Relaxed crystal structures

Ni2HfO4 (P4/nmm), relaxed in r2SCAN+U:
{"group": "P4/nmm", "origin": 2, "cell": {"a": 3.166, "c": 13.755}, "sites": [["Ni", "2c", 0.25, 0.25, 0.2849], ["Ni", "2c", 0.25, 0.25, 0.5749], ["Hf", "2c", 0.25, 0.25, 0.9016], ["O", "2a", 0.75, 0.25, 0], ["O", "2c", 0.25, 0.25, 0.1461], ["O", "2c", 0.25, 0.25, 0.4291], ["O", "2c", 0.25, 0.25, 0.725]]}

Ni2HfO4 (Cmmm), relaxed in r2SCAN+U:
{"group": "Cmmm", "cell": {"a": 5.847, "b": 8.646, "c": 3.126}, "sites": [["Hf", "2a", 0, 0, 0], ["Ni", "4f", 0.25, 0.25, 0.5], ["O", "4i", 0, 0.2399, 0], ["O", "4h", 0.2312, 0, 0.5]]}

Ni2HfO4 (P41), relaxed in r2SCAN+U:
{"group": "P4_1", "cell": {"a": 6.077, "c": 8.71}, "sites": [["Ni", "4a", 0.009, 0.2353, 0], ["Ni", "4a", 0.2466, 0.7416, 0.1215], ["Hf", "4a", 0.2244, 0.4912, 0.7434], ["O", "4a", 0.0031, 0.7415, 0.7392], ["O", "4a", 0.0076, 0.2377, 0.7616], ["O", "4a", 0.2471, 0.5167, 0.5047], ["O", "4a", 0.2645, 0.4769, 0.9811]]}

Ni2HfO4 (P2/c), relaxed in r2SCAN+U:
{"group": "P2/c", "cell": {"a": 24.373, "b": 5.868, "c": 5.184, "beta": 90.01}, "sites": [["Hf", "2e", 0, 0.1751, 0.25], ["Hf", "4g", 0.0998, 0.6752, 0.2499], ["Hf", "4g", 0.1988, 0.1777, 0.2521], ["O", "4g", 0.0547, 0.3907, 0.4187], ["O", "4g", 0.0452, 0.8913, 0.4196], ["O", "4g", 0.145, 0.3933, 0.0788], ["O", "4g", 0.1548, 0.8902, 0.085], ["O", "4g", 0.2572, 0.3733, 0.401], ["O", "4g", 0.2492, 0.8954, 0.4335], ["Ni", "4g", 0.302, 0.1297, 0.5889], ["Ni", "4g", 0.3021, 0.6222, 0.5715], ["O", "4g", 0.3522, 0.3745, 0.7469], ["O", "4g", 0.3514, 0.876, 0.7483], ["Ni", "4g", 0.4011, 0.1243, 0.9159], ["Ni", "4g", 0.4012, 0.6259, 0.9142], ["O", "4g", 0.4505, 0.375, 0.0824], ["O", "4g", 0.4506, 0.8749, 0.0827], ["Ni", "2f", 0.5, 0.125, 0.25], ["Ni", "2f", 0.5, 0.625, 0.25]]}

Ni2HfO4 (P1), relaxed in r2SCAN+U:
{"group": "P1", "cell": {"a": 5.194, "b": 5.191, "c": 9.858, "alpha": 95.09, "beta": 79.78, "gamma": 119.92}, "sites": [["Ni", "1a", 0.619, 0.333, 0.143], ["Ni", "1a", 0.8611, -0.0016, 0.4131], ["Ni", "1a", 0.1177, 0.6673, 0.6411], ["Ni", "1a", 0.39, -0.0047, 0.8754], ["Ni", "1a", 0.6962, 0.6678, 0.8774], ["Ni", "1a", 0.0354, 0.3354, 0.876], ["Hf", "1a", 0.9636, -0.0014, 0.1187], ["Hf", "1a", 0.2144, 0.6637, 0.3533], ["Hf", "1a", 0.4608, 0.3302, 0.6121], ["O", "1a", 0.3413, 0.3145, 0.0021], ["O", "1a", 0.6834, 0.0213, 0.0004], ["O", "1a", 0.9736, 0.6571, 0.0008], ["O", "1a", 0.2275, 0.0006, 0.2566], ["O", "1a", 0.9118, 0.3094, 0.256], ["O", "1a", 0.6038, 0.6864, 0.2566], ["O", "1a", 0.8515, 0.6575, 0.5036], ["O", "1a", 0.1722, 0.361, 0.5038], ["O", "1a", 0.4688, 0.9779, 0.5033], ["O", "1a", 0.7386, 0.3518, 0.7559], ["O", "1a", 0.3962, 0.6413, 0.7576], ["O", "1a", 0.1096, 0.0097, 0.7588]]}

Ni2HfO4 (Cmcm), relaxed in r2SCAN+U:
{"group": "Cmcm", "cell": {"a": 2.959, "b": 9.746, "c": 9.7}, "sites": [["Ni", "8f", 0, 0.3711, 0.0664], ["Hf", "4c", 0, 0.1187, 0.25], ["O", "4a", 0, 0, 0], ["O", "4c", 0, 0.4691, 0.25], ["O", "8f", 0, 0.2826, 0.6214]]}

Ni2HfO4 (Pnma), relaxed in r2SCAN+U:
{"group": "Pnma", "cell": {"a": 9.174, "b": 2.97, "c": 10.308}, "sites": [["Hf", "4c", 0.7521, 0.25, 0.6571], ["Ni", "4c", 0.4084, 0.25, 0.1023], ["Ni", "4c", 0.4425, 0.25, 0.6189], ["O", "4c", 0.2, 0.25, 0.1948], ["O", "4c", 0.1256, 0.25, 0.4499], ["O", "4c", 0.559, 0.25, 0.7767], ["O", "4c", 0.3941, 0.25, 0.4285]]}

Ni2HfO4 (P-4m2), relaxed in r2SCAN+U:
{"group": "P-4m2", "cell": {"a": 4.099, "c": 51.445}, "sites": [["Hf", "1a", 0, 0, 0], ["Hf", "2g", 0, 0.5, 0.0497], ["Hf", "2f", 0.5, 0.5, 0.0994], ["Hf", "2g", 0, 0.5, 0.8509], ["Hf", "2e", 0, 0, 0.1988], ["Hf", "2g", 0, 0.5, 0.2475], ["O", "2e", 0, 0, 0.041], ["O", "2g", 0, 0.5, 0.0087], ["O", "2g", 0, 0.5, 0.0907], ["O", "2f", 0.5, 0.5, 0.0584], ["O", "2f", 0.5, 0.5, 0.1404], ["O", "2g", 0, 0.5, 0.8919], ["O", "2g", 0, 0.5, 0.81], ["O", "2e", 0, 0, 0.1579], ["O", "2e", 0, 0, 0.2402], ["O", "2g", 0, 0.5, 0.2071], ["O", "2f", 0.5, 0.5, 0.2536], ["Ni", "2e", 0, 0, 0.2949], ["Ni", "2f", 0.5, 0.5, 0.2929], ["O", "2g", 0, 0.5, 0.2911], ["O", "2g", 0, 0.5, 0.7038], ["Ni", "2g", 0, 0.5, 0.3353], ["Ni", "2g", 0, 0.5, 0.6646], ["O", "2e", 0, 0, 0.3351], ["O", "2f", 0.5, 0.5, 0.3354], ["Ni", "2e", 0, 0, 0.3765], ["Ni", "2f", 0.5, 0.5, 0.3764], ["O", "2g", 0, 0.5, 0.3762], ["O", "2g", 0, 0.5, 0.6232], ["Ni", "2g", 0, 0.5, 0.4176], ["Ni", "2g", 0, 0.5, 0.5823], ["O", "2e", 0, 0, 0.4176], ["O", "2f", 0.5, 0.5, 0.4177], ["Ni", "2e", 0, 0, 0.4588], ["Ni", "2f", 0.5, 0.5, 0.4588], ["O", "2g", 0, 0.5, 0.4588], ["O", "2g", 0, 0.5, 0.5411], ["Ni", "2g", 0, 0.5, 0.5], ["O", "1d", 0, 0, 0.5], ["O", "1c", 0.5, 0.5, 0.5]]}

Ni2HfO4 (P21/c), relaxed in r2SCAN+U:
{"group": "P2_1/c", "cell": {"a": 19.773, "b": 5.869, "c": 5.23, "beta": 96.78}, "sites": [["Ni", "4e", 0.0611, 0.1242, 0.1088], ["Ni", "4e", 0.0611, 0.6257, 0.1105], ["Ni", "4e", 0.1838, 0.1281, 0.8206], ["Ni", "4e", 0.1835, 0.62, 0.8374], ["Hf", "4e", 0.3113, 0.5776, 0.5628], ["Hf", "4e", 0.4336, 0.0817, 0.6168], ["O", "4e", 0.0002, 0.125, 0.7499], ["O", "4e", 0.1217, 0.1245, 0.4685], ["O", "4e", 0.1226, 0.6262, 0.4701], ["O", "4e", 0.2391, 0.1228, 0.1738], ["O", "4e", 0.2489, 0.6451, 0.2133], ["O", "4e", 0.3655, 0.6373, 0.9171], ["O", "4e", 0.3789, 0.1376, 0.9235], ["O", "4e", 0.4909, 0.1518, 0.3142]]}
